Relaxed surfaces of PtAgBa6 (C2)

Miller indices refer to the conventional cell with roughly a = 8.0 Å, b = 13.8 Å, c = 7.9 Å, beta = 109.7°. A slab's termination, or an adsorbate's site, needn't be the most stable one. Unless it was free, the lattice is the bulk crystal's, which may come from another functional.

A (001) slab (2 Ag, 12 Ba and 2 Pt atoms, net moment 1.1 μB), relaxed in r2SCAN:
16
Lattice="8.1169 0 0 -4.0584 7.0556 0 0 0 26.9702" pbc="T T F"
Ba 6.85 0.121 7.982
Ba 2.556 2.37 7.99
Ba -1.281 4.593 8.012
Pt 0.001 2.351 9.728
Ag 4.042 4.716 9.754
Ba 5.531 2.329 11.49
Ba 1.272 0.127 11.559
Ba 1.268 4.561 11.585
Ba 4.148 0.127 15.411
Ba 4.151 4.561 15.385
Ba -0.112 2.329 15.48
Pt 5.418 2.351 17.243
Ag 1.378 4.716 17.216
Ba 6.687 0.121 18.988
Ba 2.863 2.37 18.98
Ba -1.416 4.593 18.959

A (11-2) slab (3 Ag, 18 Ba and 3 Pt atoms, net moment 0.8 μB), relaxed in r2SCAN with the first 10 atoms held:
24
Lattice="8.1396 0 0 -1.3902 13.9263 0 0 0 28.7361" pbc="T T F"
Ba 0.513 1.962 12.132
Ba 6.254 8.009 12.818
Ba 4.825 0.053 13.257
Ba 1.962 6.147 14.004
Pt 0.665 8.985 14.367
Ba -0.627 11.824 14.725
Ba 6.044 3.988 15.479
Ag 4.717 7.021 15.622
Ba 3.215 9.96 15.922
Ba 2.207 2.081 16.608
Ba 7.513 2.209 8.058
Ba 3.591 0.081 9.088
Ba 6.049 12.234 10.208
Pt 6.105 1.16 10.505
Ba 4.651 3.854 10.96
Ba 1.981 9.892 11.679
Ag 0.656 12.926 11.837
Ba -0.616 8.053 17.05
Ba 6.013 0.151 17.72
Pt 4.788 2.948 18.185
Ba 3.554 5.792 18.505
Ag 0.784 0.664 19.209
Ba 7.42 3.722 19.634
Ba 3.438 1.962 20.72

A (111) slab (3 Ag, 18 Ba and 3 Pt atoms, net moment 1.4 μB), relaxed in r2SCAN with the first 11 atoms held:
24
Lattice="8.1396 0 0 2.7475 12.0055 0 0 0 30.1992" pbc="T T F"
Ag 8.872 11.1 12.159
Ba 1.985 8 12.296
Ba 0.741 0.346 13.508
Ba 6.282 6.267 13.676
Ba 1.97 4.589 15.122
Pt 8.831 7.427 15.099
Ba 7.546 10.261 15.078
Ba 3.243 8.579 16.521
Ag 4.779 5.607 16.555
Ba 6.032 2.506 16.692
Ba 7.535 6.858 17.903
Ba 3.498 1.724 8.076
Ba 10.435 11.748 9.314
Pt 2.045 1.003 10.624
Ba 6.123 10.149 10.649
Ba 8.704 3.702 10.65
Ba 4.548 2.049 12.202
Ba 2.217 0.806 18.125
Ba 3.553 4.791 19.531
Pt 4.799 1.927 19.563
Ba 8.772 11.103 19.563
Ba 7.441 2.922 20.848
Ag 3.539 11.906 20.961
Ba 3.472 1.367 22.238

A (101) slab (5 Ag, 30 Ba and 5 Pt atoms, net moment 2.1 μB), relaxed in r2SCAN:
40
Lattice="13.1608 0 0 0 14.1112 0 0 0 29.5004" pbc="T T F"
Ba 13.14 13.843 7.945
Ba 0.12 9.315 8.186
Ba 10.019 11.689 10.039
Ag 0.23 2.311 10.058
Pt 0.035 11.681 10.071
Ba 3.095 11.809 10.127
Ba 10.023 2.422 10.22
Ba 9.752 6.959 10.241
Pt 9.837 4.701 12.323
Ba 12.951 4.795 12.305
Ba 13.135 13.992 12.289
Ba 6.711 4.688 12.418
Ag 9.767 9.423 12.407
Ba 13.101 9.629 12.448
Ba 6.481 14.035 12.547
Ba 6.45 9.586 12.589
Ba 9.827 2.534 14.603
Ba 9.79 6.942 14.57
Ba 9.607 11.87 14.639
Ag 6.491 2.385 14.75
Pt 6.491 11.836 14.75
Ba 3.155 2.534 14.898
Ba 3.192 6.942 14.93
Ba 3.375 11.87 14.862
Ba 6.533 9.586 16.912
Ba 6.502 14.035 16.953
Ba 6.271 4.688 17.082
Ag 3.216 9.423 17.093
Ba 13.042 9.629 17.052
Pt 3.145 4.701 17.177
Ba 0.031 4.795 17.196
Ba 13.008 13.992 17.211
Ba 2.959 2.422 19.281
Ba 3.23 6.959 19.26
Ag 12.752 2.311 19.442
Pt 12.948 11.681 19.429
Ba 9.887 11.809 19.373
Ba 2.964 11.689 19.462
Ba 12.862 9.315 21.315
Ba 13.003 13.843 21.555
